Relaxed structures from a DFT study of As on Si's site next to interstitial F in Si (Fd-3m)

They can include metastable forms, forms that only their symmetry keeps from distorting, and reference structures, such as a clean host or a free molecule. Many lattices were held, and may come from another functional. Learned potentials proposed many of the starting structures, and made any amorphous part.

A supercell with the defect (1 As, 1 F and 63 Si atoms), relaxed in HSE06:
65
Lattice="10.8884 0 0 0 0 10.8885 0 -10.8885 0" pbc="T T T"
Si 0.667 -10.199 0.649
Si 3.412 -2.056 0.649
Si 6.13 -10.208 0.675
Si 3.404 -7.482 0.676
Si 8.854 -7.485 0.679
Si 0.679 -4.763 0.673
Si 6.126 -4.757 0.679
Si 8.848 -2.044 0.674
Si 2.01 -0.712 1.944
Si 10.214 -8.846 2.04
Si 2.046 -6.115 2.037
Si 7.481 -6.13 2.026
Si 4.765 -3.397 2.04
Si 10.187 -3.425 2.036
Si 7.496 -0.677 2.037
As 4.684 -8.928 2.122
Si 8.847 -10.209 3.402
Si 0.665 -7.453 3.393
Si 6.13 -7.481 3.402
Si 3.403 -4.764 3.402
Si 8.83 -4.781 3.406
Si 0.657 -2.065 3.374
Si 6.156 -2.056 3.394
Si 3.167 -10.441 3.638
F 2.145 -0.569 4.655
Si 7.495 -8.845 4.759
Si 2.008 -8.746 4.796
Si 4.767 -6.116 4.759
Si 10.202 -6.113 4.764
Si 2.047 -3.409 4.759
Si 7.498 -3.408 4.764
Si 4.86 -0.714 4.795
Si 10.201 -0.675 4.76
Si 0.655 -10.178 6.15
Si 6.156 -10.201 6.139
Si 3.411 -7.453 6.14
Si 8.846 -7.48 6.126
Si 0.685 -4.763 6.12
Si 6.131 -4.764 6.125
Si 8.848 -2.037 6.12
Si 3.432 -2.067 6.15
Si 4.765 -8.846 7.479
Si 10.185 -8.839 7.509
Si 2.04 -6.112 7.491
Si 7.492 -6.119 7.479
Si 4.772 -3.426 7.508
Si 10.217 -3.394 7.477
Si 2.045 -0.677 7.492
Si 7.498 -0.682 7.491
Si 3.403 -10.209 8.846
Si 0.679 -7.479 8.847
Si 6.126 -7.485 8.838
Si 8.853 -4.758 8.839
Si 0.684 -2.038 8.847
Si 6.132 -2.044 8.846
Si 8.829 -10.211 8.864
Si 3.4 -4.781 8.864
Si 2.047 -8.843 10.198
Si 7.481 -8.832 10.212
Si 4.779 -6.131 10.212
Si 10.213 -6.118 10.201
Si 2.042 -3.408 10.196
Si 7.493 -3.398 10.201
Si 4.768 -0.676 10.198
Si 10.202 -0.681 10.196

A supercell with the defect (1 As, 1 F and 63 Si atoms), relaxed in PBEsol:
65
Lattice="10.8884 0 0 0 0 10.8885 0 -10.8885 0" pbc="T T T"
Si 0.666 -10.196 0.647
Si 3.414 -2.056 0.647
Si 6.129 -10.208 0.675
Si 3.403 -7.481 0.675
Si 8.856 -7.484 0.678
Si 0.679 -4.762 0.674
Si 6.127 -4.754 0.678
Si 8.848 -2.043 0.674
Si 2.01 -0.712 1.941
Si 10.213 -8.846 2.041
Si 2.046 -6.115 2.036
Si 7.48 -6.13 2.025
Si 4.764 -3.397 2.041
Si 10.185 -3.426 2.036
Si 7.496 -0.676 2.036
As 4.671 -8.94 2.134
Si 8.846 -10.209 3.402
Si 0.665 -7.452 3.392
Si 6.13 -7.482 3.402
Si 3.403 -4.766 3.402
Si 8.828 -4.782 3.407
Si 0.658 -2.064 3.374
Si 6.158 -2.056 3.392
Si 3.175 -10.436 3.631
F 2.136 -0.587 4.667
Si 7.495 -8.843 4.758
Si 2.008 -8.748 4.797
Si 4.769 -6.117 4.758
Si 10.202 -6.113 4.765
Si 2.047 -3.411 4.758
Si 7.498 -3.408 4.765
Si 4.863 -0.714 4.797
Si 10.201 -0.676 4.759
Si 0.655 -10.179 6.15
Si 6.157 -10.198 6.139
Si 3.412 -7.453 6.139
Si 8.847 -7.479 6.124
Si 0.685 -4.762 6.119
Si 6.132 -4.763 6.124
Si 3.432 -2.067 6.149
Si 8.848 -2.037 6.119
Si 4.764 -8.846 7.48
Si 10.183 -8.839 7.509
Si 2.04 -6.112 7.491
Si 7.493 -6.117 7.477
Si 4.772 -3.427 7.509
Si 10.218 -3.393 7.476
Si 2.045 -0.677 7.493
Si 7.498 -0.682 7.491
Si 3.402 -10.209 8.847
Si 0.679 -7.478 8.845
Si 6.127 -7.483 8.835
Si 8.854 -4.756 8.838
Si 0.685 -2.037 8.847
Si 6.133 -2.043 8.845
Si 8.828 -10.21 8.866
Si 3.4 -4.782 8.866
Si 2.046 -8.841 10.197
Si 7.479 -8.829 10.213
Si 4.781 -6.131 10.213
Si 10.215 -6.117 10.201
Si 2.041 -3.409 10.197
Si 7.494 -3.396 10.201
Si 4.769 -0.676 10.197
Si 10.202 -0.681 10.197

A supercell with the defect (1 As, 1 F and 63 Si atoms), relaxed in RPBE:
65
Lattice="10.8884 0 0 0 0 10.8885 0 -10.8885 0" pbc="T T T"
Si 0.666 -10.197 0.647
Si 3.413 -2.056 0.647
Si 6.136 -10.213 0.67
Si 3.397 -7.475 0.67
Si 8.856 -7.485 0.679
Si 0.678 -4.762 0.673
Si 6.126 -4.755 0.679
Si 8.848 -2.044 0.673
Si 2.01 -0.712 1.941
Si 10.214 -8.847 2.041
Si 2.043 -6.114 2.037
Si 7.481 -6.129 2.026
Si 4.764 -3.397 2.041
Si 10.184 -3.426 2.035
Si 7.497 -0.679 2.037
As 4.679 -8.931 2.126
Si 8.846 -10.208 3.402
Si 0.665 -7.452 3.393
Si 6.135 -7.476 3.408
Si 3.403 -4.765 3.402
Si 8.829 -4.781 3.406
Si 0.656 -2.067 3.373
Si 6.158 -2.057 3.393
Si 3.189 -10.421 3.616
F 2.139 -0.583 4.665
Si 7.496 -8.845 4.76
Si 2.008 -8.748 4.796
Si 4.767 -6.115 4.761
Si 10.201 -6.113 4.766
Si 2.046 -3.414 4.76
Si 7.497 -3.41 4.766
Si 4.863 -0.714 4.796
Si 10.197 -0.677 4.76
Si 6.157 -10.2 6.139
Si 3.411 -7.453 6.139
Si 8.847 -7.479 6.126
Si 0.684 -4.764 6.121
Si 6.132 -4.764 6.126
Si 8.846 -2.038 6.121
Si 0.653 -10.178 6.152
Si 3.433 -2.07 6.151
Si 4.764 -8.847 7.479
Si 10.183 -8.838 7.51
Si 2.039 -6.113 7.493
Si 7.492 -6.119 7.479
Si 4.773 -3.428 7.51
Si 10.216 -3.394 7.477
Si 2.044 -0.678 7.496
Si 7.497 -0.683 7.492
Si 3.402 -10.208 8.847
Si 0.678 -7.478 8.846
Si 6.126 -7.485 8.836
Si 8.853 -4.758 8.839
Si 0.684 -2.038 8.848
Si 6.132 -2.044 8.846
Si 8.829 -10.21 8.864
Si 3.4 -4.781 8.864
Si 2.045 -8.842 10.196
Si 7.481 -8.83 10.212
Si 4.781 -6.13 10.212
Si 10.213 -6.118 10.202
Si 2.041 -3.409 10.197
Si 7.493 -3.398 10.201
Si 4.768 -0.678 10.196
Si 10.201 -0.681 10.197

A supercell with the defect (1 As, 1 F and 63 Si atoms), relaxed in r2SCAN:
65
Lattice="10.8884 0 0 0 0 10.8885 0 -10.8885 0" pbc="T T T"
Si 0.668 -10.197 0.646
Si 3.413 -2.054 0.646
Si 6.134 -10.213 0.672
Si 3.398 -7.476 0.672
Si 8.854 -7.485 0.68
Si 0.677 -4.762 0.674
Si 6.125 -4.756 0.68
Si 8.849 -2.045 0.674
Si 2.009 -0.713 1.94
Si 10.215 -8.847 2.041
Si 2.044 -6.114 2.04
Si 7.481 -6.129 2.03
Si 4.764 -3.395 2.041
Si 10.183 -3.427 2.04
Si 7.496 -0.678 2.04
As 4.697 -8.914 2.11
Si 8.85 -10.207 3.401
Si 0.667 -7.453 3.393
Si 6.135 -7.476 3.408
Si 3.403 -4.76 3.401
Si 8.831 -4.78 3.409
Si 0.658 -2.065 3.368
Si 6.159 -2.055 3.393
Si 3.18 -10.431 3.625
F 2.156 -0.57 4.646
Si 7.496 -8.847 4.76
Si 2.007 -8.749 4.797
Si 4.764 -6.114 4.76
Si 10.2 -6.116 4.768
Si 2.044 -3.411 4.761
Si 7.494 -3.41 4.768
Si 4.863 -0.715 4.797
Si 10.2 -0.678 4.761
Si 0.655 -10.175 6.149
Si 6.158 -10.199 6.138
Si 3.411 -7.453 6.137
Si 8.847 -7.48 6.128
Si 0.685 -4.763 6.119
Si 6.131 -4.764 6.128
Si 3.436 -2.067 6.149
Si 8.848 -2.037 6.119
Si 4.764 -8.846 7.478
Si 10.182 -8.844 7.511
Si 2.038 -6.115 7.492
Si 7.489 -6.122 7.483
Si 4.767 -3.428 7.512
Si 10.214 -3.396 7.479
Si 2.043 -0.679 7.493
Si 7.495 -0.684 7.492
Si 3.403 -10.207 8.842
Si 0.677 -7.478 8.845
Si 6.125 -7.486 8.839
Si 8.852 -4.758 8.841
Si 0.685 -2.037 8.846
Si 6.132 -2.045 8.846
Si 8.831 -10.213 8.863
Si 3.398 -4.78 8.863
Si 2.045 -8.845 10.197
Si 7.48 -8.836 10.213
Si 4.775 -6.13 10.213
Si 10.211 -6.121 10.204
Si 2.038 -3.41 10.199
Si 7.49 -3.4 10.204
Si 4.766 -0.677 10.197
Si 10.201 -0.684 10.199
